Relaxed surfaces of DySnSbO6 (P312)

Miller indices refer to the conventional cell with roughly a = 5.3 Å, c = 4.9 Å. A slab's termination, or an adsorbate's site, needn't be the most stable one. Unless it was free, the lattice is the bulk crystal's, which may come from another functional.

A (0001) slab (4 Dy, 24 O, 4 Sb and 4 Sn atoms), relaxed in r2SCAN with the first 14 atoms held:
36
Lattice="5.2893 0 0 0 9.1613 0 0 0 25.0451" pbc="T T F"
O 3.407 0.048 9.942
O 0.983 1.606 9.942
O 3.544 2.926 9.942
O 0.762 4.629 9.942
O 3.628 6.187 9.942
O 0.899 7.507 9.942
Dy 0 0 11.273
Dy 2.645 4.581 11.273
O 1.882 0.048 12.603
O 4.306 1.606 12.603
O 1.745 2.926 12.603
O 4.527 4.629 12.603
O 1.662 6.187 12.603
O 4.39 7.507 12.603
Dy 0.124 9.042 6.993
O 1.663 2.685 7.646
O 1.435 6.615 7.578
O 2.068 0.046 7.697
O 4.328 1.539 7.743
O 4.609 4.619 7.709
O 4.268 7.474 7.721
Sn 0.031 3.086 8.765
Sb 5.285 6.057 8.783
Sb 2.649 1.567 8.873
Sn 2.62 7.591 8.9
Sn 0.027 3.013 13.644
Sb 5.283 6.149 13.674
Sb 2.652 1.475 13.763
Sn 2.611 7.665 13.782
O 3.323 0.036 14.838
O 3.676 2.884 14.827
O 0.576 4.63 14.85
O 3.6 6.113 14.8
O 0.973 7.276 14.896
O 1.222 2.053 14.972
Dy 2.518 4.445 15.551

A (0001) slab (4 Dy, 24 O, 4 Sb and 4 Sn atoms), relaxed in r2SCAN with the first 11 atoms held:
36
Lattice="5.2893 0 0 0 9.1613 0 0 0 25.0451" pbc="T T F"
Dy 0.124 9.042 6.993
O 1.663 2.685 7.647
O 1.435 6.615 7.579
O 2.068 0.046 7.698
O 4.328 1.539 7.744
O 4.609 4.619 7.71
O 4.268 7.474 7.722
Sn 0.031 3.086 8.766
Sb 5.285 6.057 8.784
Sb 2.649 1.567 8.873
Sn 2.62 7.591 8.9
O 3.401 0.046 9.939
O 0.956 1.566 9.945
O 3.588 2.939 9.92
O 0.86 4.647 9.897
O 3.639 6.171 9.925
O 0.824 7.54 9.927
Dy 2.669 4.609 11.251
Dy 5.279 9.129 11.316
O 4.549 4.594 12.601
O 1.618 6.176 12.59
O 4.257 7.494 12.617
O 1.793 0.12 12.691
O 4.384 1.559 12.659
O 1.941 2.994 12.678
Sn 0.121 3.022 13.628
Sb 5.221 6.146 13.675
Sb 2.747 1.461 13.817
Sn 2.532 7.644 13.811
O 0.585 4.665 14.848
O 3.521 6.05 14.781
O 3.832 2.8 14.881
O 0.849 7.353 14.856
O 3.306 9.138 14.883
O 1.36 2.175 15.022
Dy 2.526 4.301 15.53

A (0001) slab with H added as an adsorbate (4 Dy, 1 H, 24 O, 4 Sb and 4 Sn atoms, net moment 1 μB), relaxed in r2SCAN with the first 11 atoms held:
37
Lattice="5.2893 0 0 0 9.1613 0 0 0 25.0451" pbc="T T F"
Dy 0.124 9.042 6.993
O 1.663 2.685 7.647
O 1.435 6.615 7.579
O 2.068 0.046 7.698
O 4.328 1.539 7.744
O 4.609 4.619 7.71
O 4.268 7.474 7.722
Sn 0.031 3.086 8.766
Sb 5.285 6.057 8.784
Sb 2.649 1.567 8.873
Sn 2.62 7.591 8.9
O 3.589 2.933 9.938
O 0.851 4.644 9.908
O 3.643 6.177 9.941
O 3.398 0.047 9.965
O 0.958 1.56 9.959
O 0.833 7.531 9.952
Dy 2.663 4.607 11.227
Dy 5.281 9.135 11.275
O 1.883 2.962 12.6
O 4.516 4.594 12.626
O 1.564 6.166 12.584
O 4.232 7.511 12.639
O 4.409 1.533 12.7
O 1.837 0.103 12.752
Sn 0.122 3.058 13.663
Sb 5.184 6.136 13.705
Sb 2.735 1.545 13.751
Sn 2.495 7.582 13.761
O 3.49 6.085 14.814
O 0.784 7.471 14.804
O 3.806 2.802 14.883
O 0.617 4.691 14.865
O 3.355 9.129 14.93
O 1.33 2.074 14.991
H 4.316 9.023 15.062
Dy 2.535 4.312 15.728

A (0001) slab with H added as an adsorbate (4 Dy, 1 H, 24 O, 4 Sb and 4 Sn atoms, net moment 0.6 μB), relaxed in r2SCAN with the first 11 atoms held:
37
Lattice="5.2893 0 0 0 9.1613 0 0 0 25.0451" pbc="T T F"
Dy 0.124 9.042 6.993
O 1.663 2.685 7.647
O 1.435 6.615 7.579
O 2.068 0.046 7.698
O 4.328 1.539 7.744
O 4.609 4.619 7.71
O 4.268 7.474 7.722
Sn 0.031 3.086 8.766
Sb 5.285 6.057 8.784
Sb 2.649 1.567 8.873
Sn 2.62 7.591 8.9
O 3.603 2.919 9.938
O 0.855 4.649 9.91
O 3.632 6.166 9.947
O 0.817 7.554 9.947
O 3.397 0.045 9.961
O 0.97 1.579 9.959
Dy 2.667 4.547 11.226
Dy 5.278 0.032 11.271
O 4.166 1.591 12.647
O 1.644 2.941 12.559
O 4.521 4.672 12.637
O 1.772 6.141 12.606
O 4.514 7.583 12.731
O 1.848 9.154 12.713
Sb 2.493 1.581 13.728
Sn 5.182 3.018 13.697
Sb 0.114 6.096 13.714
Sn 2.728 7.629 13.738
O 0.89 1.648 14.798
O 3.411 3.014 14.807
O 3.337 0.126 14.921
O 0.608 4.518 14.874
O 3.829 6.305 14.892
O 1.26 7.053 14.993
H 4.291 0.259 15.071
Dy 2.537 4.818 15.74

A (0001) slab with H added as an adsorbate (4 Dy, 1 H, 24 O, 4 Sb and 4 Sn atoms, net moment 1 μB), relaxed in r2SCAN with the first 11 atoms held:
37
Lattice="5.2893 0 0 0 9.1613 0 0 0 25.0451" pbc="T T F"
Dy 0.124 9.042 6.993
O 1.663 2.685 7.647
O 1.435 6.615 7.579
O 2.068 0.046 7.698
O 4.328 1.539 7.744
O 4.609 4.619 7.71
O 4.268 7.474 7.722
Sn 0.031 3.086 8.766
Sb 5.285 6.057 8.784
Sb 2.649 1.567 8.873
Sn 2.62 7.591 8.9
O 3.596 2.931 9.936
O 0.858 4.649 9.913
O 3.629 6.161 9.946
O 0.82 7.541 9.947
O 3.389 0.045 9.964
O 0.971 1.587 9.961
Dy 2.661 4.569 11.232
Dy 0.004 0.016 11.268
O 4.216 1.62 12.599
O 1.66 2.884 12.633
O 4.555 4.714 12.591
O 1.822 6.166 12.643
O 1.791 0.002 12.72
O 4.533 7.585 12.734
Sn 5.164 3.068 13.631
Sb 2.58 1.514 13.74
Sb 0.148 6.123 13.712
Sn 2.776 7.688 13.827
O 3.4 3.036 14.772
O 0.623 4.49 14.84
O 3.344 0.158 14.869
O 0.864 1.694 14.9
O 3.878 6.295 14.905
O 1.305 6.993 15.047
H 0.374 0.877 15.099
Dy 2.536 4.856 15.727

A (0001) slab (4 Dy, 24 O, 4 Sb and 4 Sn atoms), relaxed in r2SCAN with the first 11 atoms held:
36
Lattice="5.2893 0 0 0 9.1613 0 0 0 25.0451" pbc="T T F"
Dy 0.124 9.042 6.993
O 1.663 2.685 7.647
O 1.435 6.615 7.579
O 2.068 0.046 7.698
O 4.328 1.539 7.744
O 4.609 4.619 7.71
O 4.268 7.474 7.722
Sn 0.031 3.086 8.766
Sb 5.285 6.057 8.784
Sb 2.649 1.567 8.873
Sn 2.62 7.591 8.9
O 3.401 0.047 9.934
O 0.963 1.577 9.938
O 3.599 2.928 9.917
O 0.863 4.651 9.901
O 3.629 6.16 9.93
O 0.812 7.557 9.929
Dy 5.273 0.044 11.313
Dy 2.673 4.535 11.252
O 4.172 1.624 12.595
O 1.695 2.937 12.569
O 4.546 4.677 12.619
O 1.812 -0.001 12.652
O 1.83 6.117 12.681
O 4.509 7.558 12.704
Sn 5.214 2.993 13.659
Sb 0.118 6.115 13.689
Sb 2.529 1.527 13.774
Sn 2.743 7.725 13.811
O 0.946 1.764 14.847
O 3.446 3.064 14.775
O 3.308 0.146 14.862
O 0.574 4.525 14.86
O 3.852 6.316 14.895
O 1.295 6.962 15.028
Dy 2.526 4.825 15.541
